Relaxed point defects in Ba3Sr6Mg6Cu6P8As4 (C2/m)

Each is one defect in a periodic cell, named by the atoms that it adds and removes. Nearby atoms may have rearranged, and its site needn't be the most stable one. Unless it was free, the lattice is the bulk crystal's, which may come from another functional.

One Cu vacancy (As12Ba9Cu17Mg18P24Sr18, charge +1), relaxed in r2SCAN:
98
Lattice="-11.0586 -6.3884 -0.0041 -11.0586 6.3884 -0.0041 -0.0059 0 -16.1993" pbc="T T T"
Mg -9.806 -4.298 -15.259
Mg -13.506 -2.083 -15.253
Mg -6.129 -2.089 -15.251
Mg -17.244 0.007 -15.257
Mg -9.876 -0.01 -15.274
Mg -2.498 -0.003 -15.263
Mg -13.508 2.092 -15.252
Mg -6.116 2.1 -15.266
Mg -9.821 4.303 -15.274
P -19.637 0.001 -14.478
P -12.277 0.002 -14.46
P -4.887 0 -14.47
As -8.619 2.15 -14.465
As -12.306 -4.235 -14.441
As -8.618 -2.159 -14.428
As -15.985 -2.135 -14.421
As -15.996 2.157 -14.423
As -12.314 4.238 -14.432
Sr -11.05 2.111 -12.477
Sr -7.393 4.261 -12.46
Sr -11.07 -2.115 -12.445
Ba -22.089 0 -12.432
Ba -7.341 0.001 -12.433
Sr -3.696 2.11 -12.435
Sr -14.78 4.233 -12.366
Ba -14.779 0.072 -12.319
Sr -18.381 2.112 -12.338
Cu -12.328 -4.234 -10.266
Cu -16.081 -2.183 -10.266
P -13.453 -2.172 -10.253
Cu -8.658 -2.111 -10.261
P -17.346 -0.177 -10.255
Cu -19.685 -0.075 -10.257
Cu -12.216 0.017 -10.255
P -9.841 -0.012 -10.254
Cu -4.925 -0.002 -10.252
P -2.478 -0.011 -10.253
Cu -8.665 2.146 -10.265
P -6.084 2.135 -10.252
P -13.244 2.156 -10.25
Cu -12.277 4.232 -10.264
P -9.776 -4.223 -10.249
P -6.161 -2.076 -10.246
P -9.783 4.203 -10.247
Ba -14.796 0.072 -8.196
Sr -18.362 2.131 -8.212
Sr -14.775 4.197 -8.186
Ba -11.059 -6.385 -8.085
Sr -14.742 -4.254 -8.106
Sr -11.057 -2.145 -8.093
Ba -7.371 0.009 -8.077
Sr -11.031 2.133 -8.058
Sr -7.38 4.225 -8.077
P -12.345 -4.211 -5.97
Cu -9.762 -4.231 -5.951
P -8.643 -2.171 -5.958
Cu -6.101 -2.162 -5.953
P -16.015 -2.149 -5.982
Cu -13.49 -2.141 -5.965
P -19.625 0.013 -5.956
Cu -17.239 0.011 -5.981
P -12.28 0.002 -5.976
Cu -9.88 -0.02 -5.95
P -4.883 -0.001 -5.959
Cu -2.505 -0.02 -5.969
P -16.02 2.174 -5.995
Cu -13.49 2.159 -5.961
P -12.348 4.222 -5.963
P -8.654 2.176 -5.934
Cu -6.081 2.164 -5.939
Cu -9.791 4.24 -5.93
Sr -18.418 -2.103 -3.781
Sr -11.056 -2.117 -3.783
Sr -3.68 -2.109 -3.78
Ba -14.784 0.009 -3.811
Ba -7.4 0.005 -3.801
Ba -0.039 0.01 -3.805
Sr -18.419 2.112 -3.786
Sr -11.059 2.11 -3.778
Sr -3.672 2.112 -3.778
As -9.815 -4.236 -1.777
As -6.128 -2.15 -1.767
As -13.503 -2.146 -1.775
As -13.507 2.151 -1.77
As -6.123 2.157 -1.776
As -9.819 4.242 -1.783
P -17.228 0.005 -1.729
P -9.863 -0.004 -1.738
P -2.484 0.002 -1.733
Mg -8.621 2.092 -0.961
Mg -12.307 -4.293 -0.948
Mg -15.99 -2.083 -0.943
Mg -8.62 -2.094 -0.943
Mg -19.625 0.002 -0.944
Mg -12.257 0.002 -0.937
Mg -4.878 0.002 -0.938
Mg -15.995 2.095 -0.941
Mg -12.311 4.298 -0.947

One Cu vacancy (As12Ba9Cu17Mg18P24Sr18, atomic moments summing to 0.7 μB), relaxed in r2SCAN:
98
Lattice="-11.0586 -6.3884 -0.0041 -11.0586 6.3884 -0.0041 -0.0059 0 -16.1993" pbc="T T T"
Mg -13.492 -2.105 -15.265
Mg -6.125 -2.094 -15.258
Mg -17.234 0 -15.254
Mg -9.852 -0.001 -15.275
Mg -2.483 0 -15.251
Mg -13.492 2.104 -15.266
Mg -6.125 2.094 -15.257
Mg -9.803 -4.301 -15.243
Mg -9.805 4.3 -15.243
P -19.624 -0.001 -14.456
P -12.252 -0.001 -14.502
P -4.886 -0.001 -14.478
As -12.289 -4.252 -14.42
As -15.992 -2.156 -14.431
As -8.608 -2.154 -14.429
As -15.991 2.156 -14.432
As -8.609 2.153 -14.428
As -12.29 4.251 -14.419
Sr -11.068 -2.103 -12.426
Sr -3.689 -2.105 -12.418
Ba -14.703 -0.006 -12.435
Ba -7.331 -0.001 -12.394
Sr -11.07 2.101 -12.43
Sr -3.69 2.106 -12.419
Sr -18.471 -2.067 -12.332
Ba -21.991 -0.002 -12.295
Sr -18.474 2.065 -12.33
Cu -12.338 -4.174 -10.262
P -9.886 -4.069 -10.251
P -13.495 -2.16 -10.25
P -6.096 -2.178 -10.251
Cu -15.982 -2.135 -10.261
Cu -8.669 -2.106 -10.259
P -17.091 -0.004 -10.253
Cu -12.274 -0.001 -10.252
P -9.869 -0.002 -10.257
P -2.48 -0.006 -10.253
Cu -15.979 2.135 -10.264
Cu -8.677 2.101 -10.26
P -13.494 2.154 -10.251
P -6.088 2.17 -10.251
P -9.891 4.057 -10.25
Cu -12.339 4.173 -10.261
Cu -4.863 0.003 -10.247
Sr -18.469 -2.093 -8.196
Ba -22.033 0 -8.21
Sr -18.468 2.09 -8.198
Sr -14.743 -4.253 -8.098
Sr -11.063 -2.121 -8.091
Ba -14.724 -0.001 -8.066
Ba -7.368 0.001 -8.099
Sr -11.064 2.119 -8.088
Sr -14.747 4.254 -8.099
P -12.311 -4.228 -5.98
Cu -9.803 -4.232 -5.969
P -16.018 -2.167 -5.969
P -8.633 -2.176 -5.964
Cu -6.14 -2.18 -5.961
P -19.623 0.003 -5.993
Cu -17.253 0 -5.985
Cu -9.863 0.001 -5.956
P -4.877 0.005 -5.967
Cu -2.478 0.001 -5.99
P -16.018 2.174 -5.969
P -8.632 2.184 -5.966
Cu -6.136 2.183 -5.962
P -12.312 4.236 -5.979
Cu -9.806 4.235 -5.969
Cu -13.487 -2.178 -5.944
P -12.243 0.004 -5.931
Cu -13.491 2.182 -5.945
Sr -18.417 -2.11 -3.813
Sr -11.04 -2.12 -3.802
Sr -3.676 -2.103 -3.81
Ba -14.777 0.002 -3.828
Ba -7.387 0.007 -3.83
Ba -0.021 0.004 -3.83
Sr -18.418 2.108 -3.813
Sr -11.04 2.121 -3.803
Sr -3.677 2.105 -3.809
As -9.804 -4.244 -1.769
As -13.493 -2.156 -1.782
As -6.121 -2.15 -1.779
As -13.494 2.157 -1.783
As -6.122 2.151 -1.778
As -9.805 4.245 -1.769
P -17.222 0 -1.733
P -9.842 0 -1.744
P -2.474 0.001 -1.734
Mg -12.242 0 -0.955
Mg -12.294 -4.301 -0.944
Mg -15.986 -2.093 -0.949
Mg -8.61 -2.095 -0.947
Mg -19.612 0 -0.937
Mg -4.869 0.001 -0.943
Mg -15.986 2.093 -0.949
Mg -8.611 2.095 -0.947
Mg -12.295 4.302 -0.944
